Relaxed structures: LaW2Si2C

In LaW2Si2C, a fraction x of the Si atoms was replaced by Ge. Every composition used one cell of 12 atoms with 4 of these sites, and the atoms and the lattice relaxed.

LaW2Si2C (P4/mmm), relaxed in LDA (Quantum ESPRESSO):
{"group": "P4/mmm", "cell": {"a": 4.182, "c": 5.411}, "sites": [["C", "1b", 0, 0, 0.5], ["La", "1a", 0, 0, 0], ["Si", "2h", 0.5, 0.5, 0.2224], ["W", "2e", 0, 0.5, 0.5]]}

LaW2Si2C (P4/mmm), relaxed in MS1 (VASP):
{"group": "P4/mmm", "cell": {"a": 4.217, "c": 5.468}, "sites": [["C", "1b", 0, 0, 0.5], ["La", "1a", 0, 0, 0], ["Si", "2h", 0.5, 0.5, 0.222], ["W", "2e", 0, 0.5, 0.5]]}

LaW2Si2C (P4/mmm), relaxed in HISS+SOC (our DFT code):
{"group": "P4/mmm", "cell": {"a": 4.195, "c": 5.485}, "sites": [["C", "1b", 0, 0, 0.5], ["La", "1a", 0, 0, 0], ["Si", "2h", 0.5, 0.5, 0.2214], ["W", "2e", 0, 0.5, 0.5]]}

LaW2Si2C (P4/mmm), relaxed in rev-vdW-DF2 (CP2K):
{"group": "P4/mmm", "cell": {"a": 4.224, "c": 5.52}, "sites": [["C", "1b", 0, 0, 0.5], ["La", "1a", 0, 0, 0], ["Si", "2h", 0.5, 0.5, 0.2208], ["W", "2e", 0, 0.5, 0.5]]}

La2W4Si3GeC2 (I4mm), relaxed in PBEsol (our DFT code):
{"group": "I4mm", "cell": {"a": 5.951, "c": 10.966}, "sites": [["C", "4b", 0, 0.5, 0.248], ["Ge", "2a", 0, 0, 0.1066], ["La", "4b", 0, 0.5, 0.0004], ["Si", "2a", 0, 0, 0.3903], ["Si", "2a", 0, 0, 0.6125], ["Si", "2a", 0, 0, 0.8845], ["W", "8c", 0.2494, 0.2494, 0.7523]]}

La2W4Si3GeC2 (I4mm), relaxed in MS1 (VASP):
{"group": "I4mm", "cell": {"a": 5.971, "c": 11.004}, "sites": [["C", "4b", 0, 0.5, 0.2476], ["Ge", "2a", 0, 0, 0.1088], ["La", "4b", 0, 0.5, 0.0001], ["Si", "2a", 0, 0, 0.3902], ["Si", "2a", 0, 0, 0.6119], ["Si", "2a", 0, 0, 0.8848], ["W", "8c", 0.2492, 0.2492, 0.7522]]}

La2W4Si3GeC2 (I4mm), relaxed in r2SCAN+SOC (our DFT code):
{"group": "I4mm", "cell": {"a": 5.983, "c": 11.069}, "sites": [["C", "4b", 0, 0.5, 0.2473], ["Ge", "2a", 0, 0, 0.1068], ["La", "4b", 0, 0.5, 0.0005], ["Si", "2a", 0, 0, 0.3899], ["Si", "2a", 0, 0, 0.613], ["Si", "2a", 0, 0, 0.884], ["W", "8c", 0.2493, 0.2493, 0.7526]]}

LaW2SiGeC (P4mm), relaxed in LDA (Quantum ESPRESSO):
{"group": "P4mm", "cell": {"a": 4.189, "c": 5.481}, "sites": [["C", "1b", 0.5, 0.5, 0.4918], ["Ge", "1a", 0, 0, 0.2156], ["La", "1b", 0.5, 0.5, 0.0018], ["Si", "1a", 0, 0, 0.7721], ["W", "2c", 0, 0.5, 0.5093]]}

LaW2SiGeC (P4mm), relaxed in MS1 (VASP):
{"group": "P4mm", "cell": {"a": 4.225, "c": 5.54}, "sites": [["C", "1b", 0.5, 0.5, 0.4915], ["Ge", "1a", 0, 0, 0.2186], ["La", "1b", 0.5, 0.5, 0.0008], ["Si", "1a", 0, 0, 0.7715], ["W", "2c", 0, 0.5, 0.5088]]}

LaW2SiGeC (P4mm), relaxed in r2SCAN+SOC (our DFT code):
{"group": "P4mm", "cell": {"a": 4.233, "c": 5.579}, "sites": [["C", "1b", 0.5, 0.5, 0.4905], ["Ge", "1a", 0, 0, 0.216], ["La", "1b", 0.5, 0.5, 0.0021], ["Si", "1a", 0, 0, 0.7708], ["W", "2c", 0, 0.5, 0.5103]]}

LaW2SiGeC (P4mm), relaxed in HISS+SOC (our DFT code):
{"group": "P4mm", "cell": {"a": 4.202, "c": 5.564}, "sites": [["C", "1b", 0.5, 0.5, 0.4898], ["Ge", "1a", 0, 0, 0.2147], ["La", "1b", 0.5, 0.5, 0.002], ["Si", "1a", 0, 0, 0.773], ["W", "2c", 0, 0.5, 0.5103]]}

LaW2SiGeC (P4mm), relaxed in rev-vdW-DF2 (CP2K):
{"group": "P4mm", "cell": {"a": 4.237, "c": 5.614}, "sites": [["C", "1a", 0, 0, 0.4945], ["Ge", "1b", 0.5, 0.5, 0.2137], ["La", "1a", 0, 0, 0.0006], ["Si", "1b", 0.5, 0.5, 0.7707], ["W", "2c", 0, 0.5, 0.5103]]}

La2W4SiGe3C2 (I4mm), relaxed in PBEsol (our DFT code):
{"group": "I4mm", "cell": {"a": 5.966, "c": 11.11}, "sites": [["C", "4b", 0, 0.5, 0.2477], ["Ge", "2a", 0, 0, 0.1068], ["Ge", "2a", 0, 0, 0.3903], ["Ge", "2a", 0, 0, 0.6117], ["La", "4b", 0, 0.5, 0.0004], ["Si", "2a", 0, 0, 0.885], ["W", "8c", 0.249, 0.249, 0.7525]]}

La2W4SiGe3C2 (I4mm), relaxed in MS1 (VASP):
{"group": "I4mm", "cell": {"a": 5.983, "c": 11.147}, "sites": [["C", "4b", 0, 0.5, 0.2476], ["Ge", "2a", 0, 0, 0.1089], ["Ge", "2a", 0, 0, 0.3895], ["Ge", "2a", 0, 0, 0.6116], ["La", "4b", 0, 0.5, 0.0002], ["Si", "2a", 0, 0, 0.8851], ["W", "8c", 0.2489, 0.2489, 0.7524]]}

La2W4SiGe3C2 (I4mm), relaxed in r2SCAN+SOC (our DFT code):
{"group": "I4mm", "cell": {"a": 5.998, "c": 11.22}, "sites": [["C", "4b", 0, 0.5, 0.2468], ["Ge", "2a", 0, 0, 0.107], ["Ge", "2a", 0, 0, 0.3901], ["Ge", "2a", 0, 0, 0.612], ["La", "4b", 0, 0.5, 0.0006], ["Si", "2a", 0, 0, 0.8845], ["W", "8c", 0.2488, 0.2488, 0.7529]]}

LaW2Ge2C (P4/mmm), relaxed in r2SCAN (our DFT code):
{"group": "P4/mmm", "cell": {"a": 4.25, "c": 5.643}, "sites": [["C", "1b", 0, 0, 0.5], ["Ge", "2h", 0.5, 0.5, 0.2219], ["La", "1a", 0, 0, 0], ["W", "2e", 0, 0.5, 0.5]]}

LaW2Ge2C (P4/mmm), relaxed in PBEsol (our DFT code):
{"group": "P4/mmm", "cell": {"a": 4.225, "c": 5.591}, "sites": [["C", "1b", 0, 0, 0.5], ["Ge", "2h", 0.5, 0.5, 0.2212], ["La", "1a", 0, 0, 0], ["W", "2e", 0, 0.5, 0.5]]}

LaW2Ge2C (P4/mmm), relaxed in MS1 (VASP):
{"group": "P4/mmm", "cell": {"a": 4.233, "c": 5.611}, "sites": [["C", "1b", 0, 0, 0.5], ["Ge", "2h", 0.5, 0.5, 0.2222], ["La", "1a", 0, 0, 0], ["W", "2e", 0, 0.5, 0.5]]}

LaW2Ge2C (P4/mmm), relaxed in r2SCAN+SOC (our DFT code):
{"group": "P4/mmm", "cell": {"a": 4.248, "c": 5.645}, "sites": [["C", "1b", 0, 0, 0.5], ["Ge", "2h", 0.5, 0.5, 0.2217], ["La", "1a", 0, 0, 0], ["W", "2e", 0, 0.5, 0.5]]}

LaW2Ge2C (P4/mmm), relaxed in HISS+SOC (our DFT code):
{"group": "P4/mmm", "cell": {"a": 4.22, "c": 5.623}, "sites": [["C", "1b", 0, 0, 0.5], ["Ge", "2h", 0.5, 0.5, 0.2202], ["La", "1a", 0, 0, 0], ["W", "2e", 0, 0.5, 0.5]]}

LaW2Ge2C (P4/mmm), relaxed in HSE06 (our DFT code):
{"group": "P4/mmm", "cell": {"a": 4.234, "c": 5.628}, "sites": [["C", "1b", 0, 0, 0.5], ["Ge", "2h", 0.5, 0.5, 0.2212], ["La", "1a", 0, 0, 0], ["W", "2e", 0, 0.5, 0.5]]}

LaW2Ge2C (P4/mmm), relaxed in rev-vdW-DF2 (CP2K):
{"group": "P4/mmm", "cell": {"a": 4.254, "c": 5.694}, "sites": [["C", "1b", 0, 0, 0.5], ["Ge", "2h", 0.5, 0.5, 0.2212], ["La", "1a", 0, 0, 0], ["W", "2e", 0, 0.5, 0.5]]}
